Relaxed point defects in GeTeSnS (R3m)

Each is one defect in a periodic cell, named by the atoms that it adds and removes. Nearby atoms may have rearranged, and its site needn't be the most stable one. Unless it was free, the lattice is the bulk crystal's, which may come from another functional.

One S vacancy (Ge12S11Sn12Te12, charge +2), loosely relaxed in r2SCAN+rVV10:
47
Lattice="-8.2403 2.3788 -7.1454 -2.0601 -8.3257 -7.1454 -10.3003 1.1894 7.1454" pbc="T T T"
Sn -10.287 -3.479 -10.356
S -6.084 -5.939 -9.094
S -12.288 -2.299 -9.108
S -8.206 -2.292 -9.096
Ge -16.55 -4.782 -7.182
Ge -6.233 -1.232 -7.159
Ge -12.334 -4.768 -7.129
Ge -8.341 -4.823 -7.076
Ge -4.179 -4.796 -7.146
Ge -14.432 -1.208 -7.135
Ge -10.298 -1.209 -7.071
Ge -8.275 2.35 -7.133
Te -18.5 -3.556 -5.684
Te -14.373 -3.578 -5.69
Te -6.246 -3.605 -5.662
Te -4.105 -7.112 -5.632
Te -8.209 -0.003 -5.643
Te -8.218 -7.144 -5.548
Te -10.304 -3.549 -5.534
Te -12.277 0.047 -5.509
Sn -14.368 -5.97 -3.231
Sn -6.185 -5.999 -3.226
Sn -10.306 -5.948 -3.198
Sn -16.498 -2.388 -3.243
Sn -12.451 -2.415 -3.213
Sn -4.076 -2.363 -3.233
Sn -8.285 -2.349 -3.204
Sn -14.496 1.139 -3.218
Sn -10.382 1.149 -3.243
Sn -6.077 1.153 -3.215
S -6.056 -1.147 -1.954
S -12.374 2.299 -1.966
S -12.319 -4.738 -1.881
S -8.212 -4.723 -1.906
S -14.46 -1.185 -1.87
S -10.427 -1.129 -1.939
S -2.012 -1.144 -1.901
S -16.459 2.416 -1.879
Ge -10.329 -3.646 -0.036
Ge -8.235 0.012 0.01
Ge -12.373 -0.055 0.126
Ge -4.134 -0.005 0.068
Te -8.22 -2.349 1.457
Te -10.285 1.188 1.53
Te -12.336 -2.498 1.59
Te -14.502 1.246 1.587
Sn -10.3 -1.133 3.917

One S vacancy (Ge12S11Sn12Te12, charge -2, atomic moments summing to 1.2 μB), relaxed in r2SCAN+rVV10:
47
Lattice="-8.2403 2.3788 -7.1454 -2.0601 -8.3257 -7.1454 -10.3003 1.1894 7.1454" pbc="T T T"
S -6.113 -5.873 -9.115
Sn -10.337 -5.838 -8.969
S -8.064 -2.203 -8.978
S -12.549 -2.214 -8.909
Ge -8.368 -4.78 -7.221
Ge -16.506 -4.748 -7.151
Ge -10.366 -1.164 -7.234
Ge -6.34 -1.237 -7.185
Ge -2.076 -8.299 -7.139
Ge -12.324 -4.735 -7.126
Ge -4.158 -4.746 -7.095
Te -14.42 -3.479 -5.681
Te -10.275 -3.493 -5.659
Te -12.35 0.056 -5.74
Te -8.276 0.061 -5.651
Te -8.183 -7.061 -5.638
Te -4.052 -7.095 -5.606
Te -18.522 -3.54 -5.632
Te -6.136 -3.514 -5.582
Sn -14.446 -5.913 -3.273
Sn -10.318 -5.925 -3.288
Sn -4.138 -2.412 -3.259
Sn -12.356 -2.35 -3.269
Sn -8.237 -2.344 -3.268
Sn -14.443 1.234 -3.279
Sn -6.1 1.208 -3.306
Sn -6.169 -5.899 -3.245
Sn -16.513 -2.252 -3.24
Sn -10.471 1.143 -3.242
S -12.312 -4.657 -1.959
S -8.21 -4.693 -1.999
S -6.123 -1.142 -2.008
S -10.286 -1.23 -1.894
S -14.334 -1.103 -1.911
S -2.028 -1.081 -1.896
S -16.429 2.449 -1.939
S -12.428 2.44 -1.912
Ge -6.084 -3.586 -0.158
Ge -10.301 -3.51 0.022
Ge -12.443 -0.041 0.007
Ge -4.049 0.051 -0.038
Ge -8.273 0.224 0.013
Te -12.336 -2.365 1.509
Te -8.244 -2.303 1.518
Te -14.402 1.249 1.503
Te -10.313 1.273 1.517
Sn -10.275 -1.202 3.896

One S vacancy (Ge12S11Sn12Te12, charge +1, atomic moments summing to 0.5 μB), loosely relaxed in r2SCAN+rVV10:
47
Lattice="-8.2403 2.3788 -7.1454 -2.0601 -8.3257 -7.1454 -10.3003 1.1894 7.1454" pbc="T T T"
Sn -10.299 -3.572 -10.325
S -6.1 -5.969 -9.086
S -12.298 -2.336 -9.103
S -8.241 -2.303 -9.089
Ge -16.531 -4.785 -7.181
Ge -12.318 -4.783 -7.15
Ge -8.319 -4.815 -7.124
Ge -4.168 -4.788 -7.128
Ge -14.399 -1.191 -7.104
Ge -10.293 -1.201 -7.081
Ge -6.216 -1.23 -7.148
Ge -8.271 2.357 -7.13
Te -18.5 -3.562 -5.682
Te -14.374 -3.565 -5.687
Te -6.233 -3.603 -5.657
Te -8.223 -7.132 -5.586
Te -4.102 -7.114 -5.628
Te -10.293 -3.56 -5.574
Te -8.203 0.004 -5.639
Te -12.268 0.053 -5.516
Sn -14.39 -5.975 -3.231
Sn -10.313 -5.951 -3.203
Sn -6.193 -5.985 -3.209
Sn -16.493 -2.379 -3.218
Sn -12.427 -2.405 -3.232
Sn -8.278 -2.359 -3.195
Sn -4.097 -2.375 -3.242
Sn -14.481 1.151 -3.232
Sn -10.333 1.182 -3.152
Sn -6.149 1.184 -3.173
S -6.098 -1.144 -1.95
S -12.332 -4.726 -1.898
S -8.231 -4.732 -1.892
S -14.44 -1.171 -1.881
S -10.384 -1.159 -1.929
S -2.023 -1.152 -1.902
S -12.384 2.325 -1.943
S -16.455 2.399 -1.891
Ge -10.326 -3.626 -0.022
Ge -8.246 0.042 -0.013
Ge -12.386 -0.047 0.072
Ge -4.131 0.001 0.053
Te -8.212 -2.352 1.461
Te -10.292 1.182 1.515
Te -12.344 -2.467 1.577
Te -14.486 1.228 1.57
Sn -10.321 -1.153 3.92

One S vacancy (Ge12S11Sn12Te12, charge -1, atomic moments summing to 0.6 μB), loosely relaxed in r2SCAN+rVV10:
47
Lattice="-8.2403 2.3788 -7.1454 -2.0601 -8.3257 -7.1454 -10.3003 1.1894 7.1454" pbc="T T T"
Sn -10.511 -5.122 -9.337
S -6.233 -5.797 -9.108
S -7.951 -2.339 -9.002
S -12.554 -2.21 -8.901
Ge -8.293 -4.833 -7.327
Ge -16.534 -4.777 -7.153
Ge -6.302 -1.265 -7.177
Ge -10.33 -1.163 -7.184
Ge -4.169 -4.755 -7.09
Ge -12.198 -4.817 -7.021
Te -14.283 -3.575 -5.762
Te -8.187 -7.111 -5.679
Te -12.314 0.049 -5.686
Te -8.249 0.05 -5.653
Te -4.047 -7.111 -5.625
Te -6.197 -3.56 -5.609
Te -18.53 -3.505 -5.632
Te -10.221 -3.485 -5.608
Sn -10.295 -5.929 -3.282
Sn -16.414 -2.286 -3.26
Sn -14.44 1.223 -3.286
Sn -14.449 -5.977 -3.228
Sn -6.156 -5.909 -3.229
Sn -12.311 -2.373 -3.25
Sn -4.171 -2.387 -3.247
Sn -8.233 -2.336 -3.241
Sn -10.419 1.233 -3.211
Sn -6.281 1.307 -3.145
S -12.289 -4.696 -1.959
S -8.196 -4.698 -1.986
S -16.44 2.435 -1.955
S -10.292 -1.159 -1.905
S -14.324 -1.092 -1.901
S -6.164 -1.086 -1.947
S -2.039 -1.142 -1.931
S -12.462 2.411 -1.928
Ge -6.027 -3.617 -0.18
Ge -12.353 -7.122 -0.018
Ge -10.366 -3.517 -0.019
Ge -12.496 -0.02 0.025
Ge -4.068 0.004 -0.03
Ge -8.269 0.052 0.036
Te -12.39 -2.377 1.514
Te -8.304 -2.29 1.479
Te -10.32 1.218 1.582
Te -14.454 1.268 1.57
Sn -10.25 -1.261 3.921

One S vacancy (Ge12S11Sn12Te12, charge -3, atomic moments summing to 0.6 μB), relaxed in r2SCAN+rVV10:
47
Lattice="-8.2403 2.3788 -7.1454 -2.0601 -8.3257 -7.1454 -10.3003 1.1894 7.1454" pbc="T T T"
S -6.111 -5.841 -9.068
Sn -10.311 -5.899 -8.951
S -8.09 -2.187 -8.975
S -12.548 -2.201 -8.89
Ge -12.296 -4.781 -7.202
Ge -8.363 -4.765 -7.233
Ge -10.385 -1.174 -7.248
Ge -6.32 -1.217 -7.197
Ge -16.499 -4.729 -7.113
Ge -4.158 -4.747 -7.124
Te -10.283 -3.5 -5.686
Te -12.355 0.062 -5.732
Te -8.26 0.052 -5.651
Te -4.054 -7.092 -5.615
Te -8.169 -7.047 -5.64
Te -18.55 -3.523 -5.599
Te -14.443 -3.475 -5.627
Te -6.133 -3.504 -5.611
Sn -14.478 -5.889 -3.273
Sn -10.319 -5.926 -3.293
Sn -8.227 -2.363 -3.258
Sn -16.527 -2.273 -3.255
Sn -12.356 -2.345 -3.289
Sn -14.447 1.241 -3.272
Sn -6.127 1.204 -3.336
Sn -6.158 -5.89 -3.23
Sn -4.154 -2.401 -3.245
Sn -10.458 1.157 -3.219
S -12.323 -4.665 -1.984
S -8.187 -4.707 -1.972
S -6.162 -1.192 -1.969
S -10.269 -1.235 -1.897
S -14.329 -1.123 -1.939
S -2.043 -1.069 -1.879
S -16.45 2.465 -1.937
S -12.428 2.465 -1.888
Ge -6.12 -3.593 -0.119
Ge -4.036 0.054 -0.05
Ge -12.366 -7.115 0.005
Ge -10.284 -3.496 0.014
Ge -12.408 -0.046 -0.023
Ge -8.264 0.254 0.011
Te -14.358 1.215 1.443
Te -12.323 -2.379 1.502
Te -8.243 -2.297 1.537
Te -10.301 1.274 1.522
Sn -10.302 -1.211 3.893

One Te vacancy (Ge12S12Sn12Te11, charge +2), loosely relaxed in r2SCAN+rVV10:
47
Lattice="-8.2403 2.3788 -7.1454 -2.0601 -8.3257 -7.1454 -10.3003 1.1894 7.1454" pbc="T T T"
Sn -10.186 -3.563 -10.433
S -12.122 -2.365 -9.147
S -10.292 -5.965 -9.049
S -6.086 -5.959 -8.948
S -8.223 -2.274 -8.91
S -14.764 -5.674 -8.816
Ge -16.399 -4.827 -7.257
Ge -4.149 -4.863 -7.109
Ge -12.367 -4.777 -7.084
Ge -10.352 -1.289 -7.127
Ge -14.4 -1.194 -7.13
Ge -6.294 -1.208 -7.093
Ge -8.237 -4.761 -7.04
Te -12.351 0.005 -5.685
Te -4.079 -7.236 -5.563
Te -8.231 -7.111 -5.561
Te -10.271 -3.592 -5.562
Te -14.418 -3.538 -5.628
Te -6.114 -3.546 -5.586
Te -8.339 0.062 -5.537
Sn -8.197 -2.431 -3.277
Sn -14.504 1.101 -3.258
Sn -6.125 1.281 -3.314
Sn -10.371 -5.989 -3.218
Sn -14.44 -5.907 -3.225
Sn -6.21 -5.926 -3.247
Sn -16.687 -2.494 -3.203
Sn -12.492 -2.4 -3.249
Sn -4.032 -2.33 -3.23
Sn -10.236 1.2 -3.091
S -12.44 -4.671 -1.964
S -8.195 -4.723 -2.03
S -14.677 -1.315 -1.988
S -6.052 -0.982 -1.997
S -16.456 2.288 -1.983
S -10.206 -1.564 -1.727
S -1.764 -1.022 -1.716
Ge -10.26 -3.431 -0.173
Ge -0.152 -0.108 -0.072
Ge -12.403 -0.04 0.031
Ge -8.229 0.006 0.048
Ge -4.207 0.002 0.018
Te -12.329 -2.381 1.429
Te -8.195 -2.388 1.492
Te -14.4 1.192 1.452
Te -10.308 1.176 1.496
Sn -10.274 -1.228 3.933

One Te vacancy (Ge12S12Sn12Te11, charge -2), loosely relaxed in r2SCAN+rVV10:
47
Lattice="-8.2403 2.3788 -7.1454 -2.0601 -8.3257 -7.1454 -10.3003 1.1894 7.1454" pbc="T T T"
Ge -9.63 -5.578 -13.018
Sn -10.25 -3.581 -10.466
S -6.235 -5.943 -9.168
S -12.303 -2.294 -9.102
S -8.233 -2.318 -9.08
S -10.321 -5.945 -9.016
Ge -10.433 -1.232 -7.268
Ge -12.427 -4.807 -7.2
Ge -8.314 -4.806 -7.177
Ge -6.252 -1.197 -7.137
Ge -16.679 -4.399 -7.021
Ge -18.201 -2.668 -5.775
Te -3.989 -7.161 -5.721
Te -8.211 -7.128 -5.68
Te -6.191 -3.562 -5.7
Te -14.386 -3.512 -5.673
Te -10.316 -3.55 -5.704
Te -12.361 0.041 -5.702
Te -8.291 -0.005 -5.696
Sn -4.072 -2.355 -3.401
Sn -14.423 -5.936 -3.303
Sn -10.337 -5.95 -3.288
Sn -6.186 -5.945 -3.289
Sn -16.625 -2.457 -3.298
Sn -8.225 -2.345 -3.251
Sn -14.512 1.158 -3.283
Sn -10.329 1.181 -3.262
Sn -6.28 1.272 -3.339
Sn -12.374 -2.387 -3.246
S -12.359 -4.693 -1.991
S -2.062 -1.15 -1.995
S -16.49 2.429 -2.004
S -12.3 2.475 -1.984
S -8.209 -4.808 -1.944
S -14.379 -1.169 -1.945
S -10.215 -1.164 -1.938
S -6.263 -1.06 -1.895
Ge -8.312 -0.107 -0.072
Ge -4.165 -0.047 -0.115
Ge -14.364 -3.531 -0.001
Ge -6.23 -3.536 -0.017
Ge -12.534 0.004 0.03
Te -8.266 -2.438 1.476
Te -12.362 -2.325 1.495
Te -10.333 1.194 1.463
Te -14.502 1.31 1.507
Sn -10.323 -1.169 3.859

One Te vacancy (Ge12S12Sn12Te11, charge -1, atomic moments summing to 0.7 μB), relaxed in r2SCAN+rVV10:
47
Lattice="-8.2403 2.3788 -7.1454 -2.0601 -8.3257 -7.1454 -10.3003 1.1894 7.1454" pbc="T T T"
Sn -10.193 -3.587 -10.534
S -12.229 -2.353 -9.168
S -6.199 -5.907 -9.089
S -8.263 -2.317 -9.128
S -10.273 -5.848 -9.049
Ge -12.476 -4.772 -7.196
Ge -10.328 -1.176 -7.165
Ge -8.286 -4.72 -7.122
Ge -20.428 -4.636 -6.897
Ge -16.719 -4.615 -6.935
Te -14.416 -3.479 -5.665
Te -6.158 -3.465 -5.681
Te -8.201 0.05 -5.696
Te -12.33 0.06 -5.674
Te -8.214 -7.065 -5.639
Te -4.104 -7.056 -5.637
Te -10.295 -3.495 -5.639
Ge -18.545 -3.988 -5.161
Sn -16.729 -2.452 -3.392
Sn -14.377 -5.912 -3.271
Sn -10.33 -5.873 -3.253
Sn -6.176 -5.886 -3.283
Sn -3.98 -2.419 -3.349
Sn -12.381 -2.328 -3.253
Sn -8.287 -2.332 -3.289
Sn -14.49 1.18 -3.295
Sn -10.337 1.232 -3.292
Sn -6.221 1.334 -3.112
S -12.369 -4.658 -1.986
S -8.252 -4.651 -2.003
S -10.238 -1.104 -1.986
S -1.972 -1.114 -1.98
S -6.184 -0.92 -1.99
S -16.445 2.464 -1.96
S -12.253 2.515 -1.964
S -14.301 -1.103 -1.897
Ge -12.483 -0.068 -0.069
Ge -16.511 0.028 -0.084
Ge -14.417 -3.498 0.022
Ge -6.246 -3.514 0.015
Ge -8.274 -0.052 0.013
Ge -4.138 0.057 -0.001
Te -14.433 1.256 1.397
Te -8.24 -2.388 1.485
Te -12.326 -2.348 1.486
Te -10.313 1.232 1.466
Sn -10.296 -1.122 3.859

One Ge vacancy (Ge11S12Sn12Te12, charge -2), relaxed in r2SCAN+rVV10:
47
Lattice="-8.2403 2.3788 -7.1454 -2.0601 -8.3257 -7.1454 -10.3003 1.1894 7.1454" pbc="T T T"
Sn -10.353 -3.595 -10.397
S -10.294 -5.928 -9.059
S -12.318 -2.349 -9.07
S -8.22 -2.337 -9.061
S -6.131 -5.941 -9.047
Ge -12.41 -4.804 -7.132
Ge -8.275 -4.786 -7.128
Ge -4.162 -4.841 -7.06
Ge -16.554 -4.722 -7.084
Ge -14.447 -1.22 -7.139
Ge -10.245 -1.198 -7.061
Ge -6.28 -1.19 -7.053
Te -8.234 -7.118 -5.636
Te -4.054 -7.142 -5.61
Te -18.547 -3.584 -5.609
Te -14.373 -3.551 -5.606
Te -10.284 -3.583 -5.621
Te -6.194 -3.57 -5.582
Te -12.321 0.012 -5.641
Te -8.221 0.078 -5.602
Sn -6.145 -5.978 -3.29
Sn -16.569 -2.437 -3.28
Sn -8.239 -2.33 -3.303
Sn -14.416 -5.956 -3.192
Sn -10.282 -5.94 -3.195
Sn -12.374 -2.403 -3.229
Sn -4.075 -2.365 -3.23
Sn -14.43 1.176 -3.235
Sn -10.328 1.163 -3.237
Sn -6.227 1.155 -3.244
S -12.317 -4.718 -1.912
S -8.245 -4.736 -1.875
S -6.135 -1.162 -1.937
S -2.027 -1.155 -1.906
S -14.324 -1.126 -1.944
S -10.256 -1.148 -1.895
S -16.415 2.393 -1.924
S -12.3 2.417 -1.892
Ge -10.288 -3.675 0.048
Ge -12.443 -0.052 0.004
Ge -8.302 -0.039 0.016
Ge -4.087 0.038 0.067
Te -12.329 -2.389 1.526
Te -8.2 -2.364 1.54
Te -14.423 1.208 1.537
Te -10.297 1.187 1.513
Sn -10.296 -1.187 3.949

One Sn vacancy (Ge12S12Sn11Te12, charge -2), loosely relaxed in r2SCAN+rVV10:
47
Lattice="-8.2403 2.3788 -7.1454 -2.0601 -8.3257 -7.1454 -10.3003 1.1894 7.1454" pbc="T T T"
Sn -10.308 -3.581 -10.41
S -10.249 -5.91 -9.11
S -6.151 -5.922 -9.07
S -12.297 -2.355 -9.077
S -8.212 -2.347 -9.045
Ge -16.533 -4.799 -7.18
Ge -12.382 -4.78 -7.135
Ge -8.24 -4.754 -7.089
Ge -10.363 -1.238 -7.115
Ge -8.274 2.334 -7.14
Te -18.53 -3.561 -5.657
Te -14.406 -3.571 -5.653
Te -8.266 -7.121 -5.616
Te -4.081 -7.142 -5.628
Te -10.297 -3.609 -5.602
Te -12.366 0.006 -5.649
Te -8.23 0.026 -5.623
Te -6.187 -3.557 -5.531
Sn -4.148 -2.4 -3.253
Sn -6.208 1.176 -3.268
Sn -14.402 -5.91 -3.178
Sn -6.248 -5.903 -3.221
Sn -8.224 -2.475 -3.224
Sn -16.514 -2.395 -3.22
Sn -12.41 -2.412 -3.175
Sn -10.366 1.148 -3.242
Sn -14.48 1.176 -3.175
S -14.47 -1.187 -1.866
S -10.293 -1.182 -1.89
S -2.007 -1.154 -1.898
S -6.148 -1.141 -1.927
S -12.366 2.386 -1.893
S -8.071 -4.667 -1.823
S -12.563 -4.575 -1.737
S -16.434 2.161 -1.721
Ge -6.31 -3.647 -0.083
Ge -16.473 0.086 -0.062
Ge -14.346 -3.616 -0.046
Ge -10.355 -3.589 -0.032
Ge -12.266 0.042 0.04
Ge -8.262 -0.018 -0.001
Ge -4.177 -0.029 0.017
Te -8.23 -2.378 1.483
Te -12.304 -2.345 1.519
Te -14.363 1.217 1.509
Te -10.204 1.249 1.563
Sn -10.26 -1.177 3.983

One interstitial S atom (Ge12S13Sn12Te12, charge -2), relaxed in r2SCAN+rVV10:
49
Lattice="-8.2403 2.3788 -7.1454 -2.0601 -8.3257 -7.1454 -10.3003 1.1894 7.1454" pbc="T T T"
Sn -10.088 -3.832 -10.394
S -12.12 -2.813 -9.15
S -6.209 -5.971 -9.001
S -8.249 -2.376 -9.008
S -10.436 -6.009 -8.744
Ge -16.526 -4.643 -7.587
Ge -12.312 -4.818 -7.215
Ge -8.042 -4.656 -7.07
Ge -10.238 -1.184 -7.039
Te -18.299 -3.428 -5.995
Te -8.173 -7.086 -5.659
Te -4.055 -7.078 -5.654
Te -14.378 -3.529 -5.722
Te -10.217 -3.541 -5.656
Te -8.138 0.049 -5.661
Te -5.941 -3.433 -5.567
Te -12.279 0.031 -5.526
S -2.98 -1.732 -4.107
Sn -10.329 -5.973 -3.408
Sn -6.084 -6.076 -3.312
Sn -16.507 -2.397 -3.267
Sn -12.427 -2.386 -3.325
Sn -8.302 -2.234 -3.323
Sn -14.456 1.142 -3.327
Sn -6.331 1.504 -3.257
Sn -14.666 -6.308 -3.249
Sn -10.311 1.185 -3.239
S -12.171 -4.743 -2.037
S -7.902 -4.558 -2.028
S -14.462 -1.188 -1.983
S -6.458 -0.74 -1.998
S -16.381 2.503 -2.04
Sn -4.286 -2.46 -1.892
S -10.295 -1.058 -1.939
S -12.244 2.316 -1.929
S -1.751 -0.997 -1.395
Ge -10.248 -3.684 -0.467
Ge -8.281 0.05 -0.056
Ge -12.345 -7.12 -0.036
Ge -14.359 -3.572 -0.033
Ge -6.309 -3.637 -0.013
Ge -16.448 0.053 -0.039
Ge -4.084 0.047 0.106
Ge -12.684 -0.184 0.699
Te -12.02 -2.858 1.338
Te -14.652 1.726 1.345
Te -8.191 -2.37 1.438
Te -10.288 1.204 1.618
Sn -10.703 -1.191 3.914

One interstitial Te atom (Ge12S12Sn12Te13, charge -2), relaxed in r2SCAN+rVV10:
49
Lattice="-8.2403 2.3788 -7.1454 -2.0601 -8.3257 -7.1454 -10.3003 1.1894 7.1454" pbc="T T T"
Sn -10.31 -3.774 -10.38
S -6.517 -5.838 -9.097
S -8.36 -2.624 -9.048
S -10.358 -5.912 -8.793
S -12.12 -2.734 -8.848
Ge -16.507 -4.626 -7.575
Ge -8.136 -4.701 -7.204
Ge -12.263 -4.738 -7.035
Ge -10.423 -1.208 -6.994
Ge -14.504 -1.226 -6.895
Te -18.492 -3.523 -5.996
Te -5.916 -3.483 -5.895
Te -4.081 -7.146 -5.807
Te -8.197 -0.004 -5.809
Te -8.106 -7.058 -5.561
Te -14.404 -3.596 -5.529
Te -10.173 -3.515 -5.516
Te -12.357 -0.013 -5.394
Sn -10.057 -5.842 -3.492
Sn -16.542 -2.379 -3.399
Sn -6.017 -5.992 -3.268
Sn -12.355 -2.432 -3.333
Sn -8.192 -2.215 -3.3
Sn -14.427 1.193 -3.333
Sn -10.283 1.217 -3.275
Sn -6.443 1.378 -3.302
Sn -4.662 -2.661 -2.637
Sn -14.578 -6.132 -2.436
S -11.859 -4.689 -2.023
S -7.971 -4.613 -2.014
S -14.495 -1.198 -2.031
S -10.191 -1.102 -2.017
S -12.222 2.424 -1.967
S -16.095 2.735 -2.016
S -6.363 -0.72 -1.818
S -2.552 -1.543 -1.252
Ge -10.222 -3.673 -0.478
Ge -14.362 -3.628 -0.332
Ge -16.43 -0.008 -0.318
Ge -4.15 -0.112 0.113
Ge -8.184 0.07 0.106
Ge -12.401 0.001 0.307
Te -12.219 -2.764 1.065
Te -14.694 1.535 1.12
Te -8.267 -2.322 1.609
Te -10.084 1.29 1.698
Te -12.792 -0.259 2.963
Sn -10.482 -1.146 4.671
Ge -10.32 1.146 7.023

One interstitial Te atom (Ge12S12Sn12Te13, charge -1, atomic moments summing to 0.6 μB), loosely relaxed in r2SCAN+rVV10:
49
Lattice="-8.2403 2.3788 -7.1454 -2.0601 -8.3257 -7.1454 -10.3003 1.1894 7.1454" pbc="T T T"
Sn -10.357 -3.692 -10.316
S -8.098 -2.321 -9.129
S -10.316 -5.983 -8.999
S -12.297 -2.499 -8.986
S -6.663 -5.601 -8.828
Sn -4.289 -7.01 -8.431
Ge -16.458 -4.652 -7.398
Ge -6.451 -1.334 -7.421
Ge -12.27 -4.752 -7.181
Ge -14.429 -1.294 -7.174
Ge -10.315 -1.227 -7.209
Ge -8.279 -4.85 -7.13
Ge -8.259 2.346 -6.903
Te -18.421 -3.61 -5.699
Te -14.391 -3.618 -5.719
Te -6.198 -3.52 -5.705
Te -8.205 -0.083 -5.664
Te -12.328 -0.025 -5.7
Te -8.202 -7.234 -5.623
Te -10.295 -3.626 -5.414
Te -3.99 -7.196 -5.252
Sn -10.298 -5.921 -3.383
Sn -12.277 -2.495 -3.362
Sn -6.099 -5.908 -3.261
Sn -16.5 -2.421 -3.343
Sn -3.973 -2.28 -3.26
Sn -5.968 1.146 -3.33
Sn -10.288 1.227 -3.256
Sn -8.174 -2.41 -3.212
Sn -14.492 1.143 -3.185
S -8.22 -4.719 -1.955
S -16.52 2.341 -2.029
S -12.303 2.501 -2.015
S -12.016 -4.625 -1.942
S -10.156 -1.41 -1.886
S -14.429 -1.553 -1.8
S -5.984 -1.139 -1.801
S -1.932 -1.787 -1.617
Ge -12.173 -0.108 -0.296
Ge -10.286 -3.593 -0.181
Ge -14.453 -3.244 -0.073
Ge -4.402 -0.228 -0.08
Ge -8.262 -0.057 -0.1
Te -14.437 1.089 0.67
Te -12.311 -2.352 1.365
Te -10.257 1.129 1.366
Te -8.174 -2.397 1.459
Te -13.259 1.717 3.248
Sn -10.319 -1.211 3.814

One interstitial Ge atom (Ge13S12Sn12Te12, charge +4), loosely relaxed in r2SCAN+rVV10:
49
Lattice="-8.2403 2.3788 -7.1454 -2.0601 -8.3257 -7.1454 -10.3003 1.1894 7.1454" pbc="T T T"
Sn -10.382 -3.62 -10.396
S -12.316 -2.365 -9.057
S -10.326 -5.842 -8.986
S -8.088 -2.247 -8.957
S -5.976 -5.857 -8.945
Ge -8.476 -4.897 -7.266
Ge -4.454 -4.945 -7.172
Ge -12.384 -4.782 -7.173
Ge -6.641 -1.405 -7.173
Ge -16.513 -4.841 -7.062
Ge -10.409 -1.208 -7.137
Ge -14.465 -1.232 -7.039
Te -18.579 -3.605 -5.7
Te -10.3 -3.574 -5.709
Te -4.097 -7.157 -5.611
Te -8.198 -7.123 -5.647
Te -6.393 -3.658 -5.551
Te -14.374 -3.558 -5.604
Te -12.311 0.038 -5.58
Te -8.262 0.05 -5.607
Sn -16.594 -2.462 -3.32
Sn -12.302 -2.47 -3.326
Sn -6.282 1.084 -3.269
Sn -14.488 1.272 -3.345
Sn -4.116 -2.403 -3.236
Sn -10.449 1.174 -3.186
Sn -14.328 -5.96 -3.149
Sn -6.157 -5.966 -3.142
Sn -10.193 -5.904 -3.148
Sn -8.21 -2.442 -3.149
S -14.459 -1.226 -2.252
S -6.167 -1.235 -1.949
S -2.042 -1.187 -1.931
S -16.392 2.436 -1.902
S -8.099 -4.699 -1.792
S -12.165 -4.641 -1.783
S -12.338 2.362 -1.837
S -10.466 -1.066 -1.73
Ge -10.387 -3.645 0.026
Ge -4.148 -0.064 0.025
Ge -11.882 -0.047 0.01
Ge -0.057 -0.039 -0.024
Ge -8.178 -0.052 0.068
Ge -14.337 -0.875 0.154
Te -8.189 -2.365 1.571
Te -10.113 1.278 1.598
Te -12.218 -2.349 1.654
Te -14.281 1.397 1.882
Sn -10.288 -1.141 3.903

One interstitial Ge atom (Ge13S12Sn12Te12, charge +2), loosely relaxed in r2SCAN+rVV10:
49
Lattice="-8.2403 2.3788 -7.1454 -2.0601 -8.3257 -7.1454 -10.3003 1.1894 7.1454" pbc="T T T"
Sn -10.192 -3.635 -10.416
S -12.338 -2.893 -9.056
S -6.09 -5.888 -9.049
S -10.086 -5.849 -8.939
S -8.366 -2.223 -8.868
Ge -8.311 -4.853 -7.232
Ge -12.485 -4.766 -7.162
Ge -16.587 -4.729 -7.224
Ge -9.898 -1.394 -7.188
Ge -4.154 -4.754 -7.061
Ge -6.146 -1.208 -7.082
Te -8.27 -7.137 -5.662
Te -10.317 -3.6 -5.733
Te -18.515 -3.509 -5.694
Te -4.102 -7.106 -5.611
Te -14.478 -3.514 -5.62
Te -6.179 -3.545 -5.576
Te -8.178 0.049 -5.607
Te -12.326 0.112 -5.265
Sn -4.386 -2.158 -3.501
Sn -6.28 -6.109 -3.297
Sn -8.362 -2.307 -3.275
Sn -6.153 1.346 -3.305
Sn -10.297 -5.96 -3.152
Sn -14.328 -5.912 -3.229
Sn -16.471 -2.404 -3.171
Sn -12.378 -2.368 -3.204
Sn -14.47 1.104 -3.208
Sn -10.379 1.224 -3.162
S -6.316 -0.973 -2.137
S -14.39 -1.218 -1.87
S -10.341 -1.115 -1.884
S -1.809 -0.991 -1.919
S -12.282 -4.768 -1.837
S -8.068 -4.703 -1.794
S -12.453 2.381 -1.831
S -16.5 2.538 -1.795
Ge -4.044 -3.131 -0.886
Ge -12.403 -7.115 -0.082
Ge -6.542 -3.752 -0.078
Ge -10.394 -3.549 0.026
Ge -8.287 0.004 -0.006
Ge -12.321 -0.023 0.074
Ge -4.131 -0.055 0.161
Te -8.206 -2.35 1.458
Te -14.368 1.251 1.515
Te -12.337 -2.346 1.583
Te -10.226 1.19 1.586
Sn -10.304 -1.073 3.905
